Relaxed structures: monolayer Sb2Te3 on CoSi2(110)

The learned potential PET-MAD placed the sheet on the contact. DFT then relaxed the sheet and the contact's outer planes.

The sheet on a slab of the contact (Co20Sb10Si40Te15), relaxed in r2SCAN+rVV10:
85
Lattice="0 7.3843 0 -10.6583 -3.6921 0 0 0 31.5808" pbc="T T F"
Co -6.661 -1.846 6.979
Co -6.661 1.846 6.979
Co -1.332 1.846 6.979
Co -1.332 5.538 6.979
Si -7.994 0 7.057
Si -5.329 0 7.057
Si -2.665 0 7.057
Si 0 0 7.057
Si -7.994 3.692 7.057
Si -5.329 3.692 7.057
Si -2.665 3.692 7.057
Si 0 3.692 7.057
Si -7.994 -1.846 8.865
Si -5.329 -1.846 8.865
Co -9.326 0 8.89
Co -3.997 0 8.89
Si -7.994 1.846 8.865
Si -5.329 1.846 8.865
Si -2.665 1.846 8.865
Si 0 1.846 8.865
Co -9.326 3.692 8.89
Co -3.997 3.692 8.89
Si -2.665 5.538 8.865
Si 0 5.538 8.865
Si -7.994 0 10.749
Si -5.329 0 10.749
Si -2.665 0 10.749
Si 0 0 10.749
Si -7.994 3.692 10.749
Si -5.329 3.692 10.749
Si -2.665 3.692 10.749
Si 0 3.692 10.749
Co -6.661 -1.846 10.756
Co -6.661 1.846 10.756
Co -1.332 1.846 10.756
Co -1.332 5.538 10.756
Si -7.994 -1.846 12.644
Si -5.329 -1.846 12.644
Co -9.326 0 12.602
Co -3.997 0 12.602
Si -7.994 1.846 12.644
Si -5.329 1.846 12.644
Si -2.665 1.846 12.644
Si 0 1.846 12.644
Co -9.326 3.692 12.602
Co -3.997 3.692 12.602
Si -2.665 5.538 12.644
Si 0 5.538 12.644
Si -10.639 0.044 14.439
Si -8.013 0.045 14.439
Si -5.27 -0.044 14.456
Si -2.71 0.051 14.465
Si -2.721 3.649 14.453
Si -10.629 3.662 14.455
Si -8.024 3.662 14.455
Si -5.284 3.743 14.464
Co -6.679 -1.832 14.609
Co -6.612 1.842 14.589
Co -1.315 1.861 14.61
Co -1.383 5.532 14.588
Te -5.281 1.845 16.824
Te -2.723 5.537 16.82
Te -9.331 1.936 17.034
Te -7.164 -1.83 17.069
Te -0.843 1.863 17.072
Sb -7.222 3.085 18.725
Sb -0.783 6.774 18.725
Sb -9.333 -0.524 18.832
Sb -5.161 -0.515 18.776
Sb -2.846 3.178 18.775
Te -7.157 0.581 20.654
Te -0.847 4.273 20.653
Te -9.333 -3.059 20.911
Te -2.934 0.655 20.89
Te -5.072 4.348 20.891
Sb -7.229 -1.859 22.8
Sb -0.781 1.833 22.801
Sb -4.956 1.887 22.809
Sb -3.052 5.578 22.809
Sb -9.332 1.91 22.983
Te -5.022 -0.608 24.549
Te -7.23 3.111 24.542
Te -0.776 6.803 24.542
Te -9.333 -0.603 24.577
Te -2.984 3.083 24.551

The sheet on a slab of the contact (Co24Sb10Si48Te15), relaxed in r2SCAN+rVV10:
97
Lattice="0 7.3843 0 -10.6583 -3.6921 0 0 0 33.485" pbc="T T F"
Co -9.326 0 6.985
Co -3.997 0 6.985
Co -9.326 3.692 6.985
Co -3.997 3.692 6.985
Si -7.994 -1.846 7.076
Si -5.329 -1.846 7.076
Si -7.994 1.846 7.076
Si -5.329 1.846 7.076
Si -2.665 1.846 7.076
Si 0 1.846 7.076
Si -2.665 5.538 7.076
Si 0 5.538 7.076
Co -6.661 -1.846 8.907
Si -7.994 0 8.871
Si -5.329 0 8.871
Si -2.665 0 8.871
Si 0 0 8.871
Co -6.661 1.846 8.907
Co -1.332 1.846 8.907
Si -7.994 3.692 8.871
Si -5.329 3.692 8.871
Si -2.665 3.692 8.871
Si 0 3.692 8.871
Co -1.332 5.538 8.907
Si -7.994 -1.846 10.782
Si -5.329 -1.846 10.782
Co -9.326 0 10.751
Co -3.997 0 10.751
Si -7.994 1.846 10.782
Si -5.329 1.846 10.782
Si -2.665 1.846 10.782
Si 0 1.846 10.782
Co -9.326 3.692 10.751
Co -3.997 3.692 10.751
Si -2.665 5.538 10.782
Si 0 5.538 10.782
Si -7.994 0 12.625
Si -5.329 0 12.625
Si -2.665 0 12.625
Si 0 0 12.625
Si -7.994 3.692 12.625
Si -5.329 3.692 12.625
Si -2.665 3.692 12.625
Si 0 3.692 12.625
Co -6.661 -1.846 12.66
Co -6.661 1.846 12.66
Co -1.332 1.846 12.66
Co -1.332 5.538 12.66
Si -7.994 -1.846 14.542
Si -5.329 -1.846 14.542
Co -9.326 0 14.491
Co -3.997 0 14.491
Si -7.994 1.846 14.542
Si -5.329 1.846 14.542
Si -2.665 1.846 14.542
Si 0 1.846 14.542
Co -9.326 3.692 14.491
Co -3.997 3.692 14.491
Si -2.665 5.538 14.542
Si 0 5.538 14.542
Si -10.655 0.041 16.316
Si -7.996 0.041 16.316
Si -5.27 -0.044 16.344
Si -2.724 3.649 16.344
Si -10.631 3.663 16.343
Si -8.021 3.664 16.343
Si -2.712 0.048 16.355
Si -5.28 3.739 16.356
Co -6.679 -1.835 16.503
Co -6.612 1.839 16.488
Co -1.315 1.858 16.502
Co -1.381 5.532 16.488
Te -5.278 1.849 18.724
Te -2.716 5.541 18.724
Te -9.326 1.92 18.93
Te -7.153 -1.832 18.972
Te -0.843 1.861 18.972
Sb -7.219 3.073 20.624
Sb -0.775 6.765 20.622
Sb -9.327 -0.537 20.722
Sb -5.159 -0.518 20.683
Sb -2.837 3.174 20.683
Te -7.154 0.576 22.552
Te -0.839 4.269 22.552
Te -9.326 -3.063 22.817
Te -2.924 0.653 22.783
Te -5.07 4.346 22.784
Sb -7.223 -1.862 24.697
Sb -0.772 1.831 24.697
Sb -4.952 1.886 24.703
Sb -3.043 5.578 24.703
Sb -9.326 1.912 24.878
Te -5.014 -0.607 26.442
Te -7.222 3.106 26.438
Te -2.98 3.084 26.442
Te -0.769 6.801 26.438
Te -9.326 -0.607 26.469
